Relaxed structures from a DFT study of a vacancy of Se in free-standing monolayer SnSe (puckered)

They can include metastable forms and reference structures, such as a clean host or a free molecule. Learned potentials proposed many of the starting structures, and made any amorphous part.

A slab (Se49Sn50, charge -2), relaxed in rev-vdW-DF2:
99
Lattice="21.3365 0 0 0 21.9672 0 0 0 19" pbc="T T F"
Sn 21.331 4.037 7.817
Sn 17.096 0.01 7.881
Se 1.189 1.41 7.926
Sn 17.025 4.538 7.903
Sn 17.08 8.825 7.929
Sn 17.061 13.231 7.906
Sn 0.004 13.269 7.944
Sn 8.534 17.58 7.949
Sn 12.827 17.613 7.914
Sn 4.182 17.747 7.938
Sn 21.314 17.673 7.907
Sn 17.155 17.795 7.887
Sn 4.21 21.899 7.901
Sn 8.503 0.107 8.023
Sn 12.768 0.145 7.959
Se 14.89 2.572 8.031
Sn 12.77 4.498 7.992
Se 19.246 6.886 7.978
Se 14.886 6.976 8.043
Sn 0.053 8.79 7.983
Sn 8.458 8.853 8.049
Sn 12.721 8.904 7.977
Se 14.96 11.272 8.022
Se 19.209 11.317 7.999
Sn 12.806 13.246 7.953
Sn 4.262 13.278 7.987
Sn 8.478 13.3 7.986
Se 6.515 15.612 8.047
Se 2.101 15.712 8.015
Se 10.711 15.65 8.036
Se 14.916 15.713 7.972
Se 19.196 15.719 7.986
Se 2.281 19.883 8.046
Se 6.453 20.04 8.019
Se 14.895 20.103 8.002
Se 19.154 20.051 7.966
Se 10.63 20.179 8.034
Se 10.635 2.551 8.099
Se 19.017 2.58 8.104
Sn 8.413 4.517 8.123
Se 10.593 6.929 8.136
Sn 4.245 8.816 8.082
Se 2.14 11.327 8.064
Se 6.367 11.332 8.119
Se 10.698 11.304 8.054
Se 2.186 6.893 8.201
Se 6.273 2.608 8.265
Se 6.357 6.87 8.264
Sn 3.917 4.153 8.62
Sn 21.334 0.266 10.066
Sn 2.234 2.209 10.363
Se 0.067 4.586 10.501
Se 4.301 0.2 10.61
Se 17.053 0.325 10.589
Se 17.026 4.792 10.609
Se 17.115 9.065 10.641
Se 17.064 13.524 10.609
Se 12.797 17.925 10.624
Se 17.062 17.913 10.621
Se 21.282 17.895 10.619
Sn 19.198 19.842 10.638
Se 8.534 0.345 10.737
Se 12.821 0.345 10.672
Sn 14.977 2.278 10.727
Se 12.778 4.75 10.702
Sn 19.262 6.558 10.665
Se 12.81 9.128 10.681
Se 8.548 9.217 10.74
Se 21.323 9.155 10.681
Sn 14.94 11.015 10.729
Sn 19.198 11.059 10.709
Se 8.592 13.476 10.698
Se 12.86 13.489 10.67
Se 21.314 13.532 10.651
Se 4.228 13.557 10.69
Sn 10.679 15.405 10.745
Sn 2.109 15.504 10.723
Sn 14.963 15.48 10.663
Sn 19.178 15.475 10.694
Se 4.37 17.781 10.652
Se 8.588 17.865 10.658
Sn 6.387 19.769 10.733
Sn 10.683 19.844 10.731
Sn 14.918 19.879 10.707
Sn 1.971 19.987 10.733
Sn 10.67 2.315 10.801
Sn 19.225 2.255 10.805
Se 8.539 4.71 10.831
Sn 10.663 6.672 10.84
Sn 14.931 6.732 10.751
Se 4.242 9.155 10.788
Sn 2.109 11.097 10.776
Sn 6.404 11.113 10.825
Sn 10.666 11.166 10.761
Sn 6.339 15.552 10.752
Sn 6.383 2.18 10.932
Sn 2.091 6.662 10.912
Sn 6.437 6.771 10.986
Se 4.353 4.941 11.183
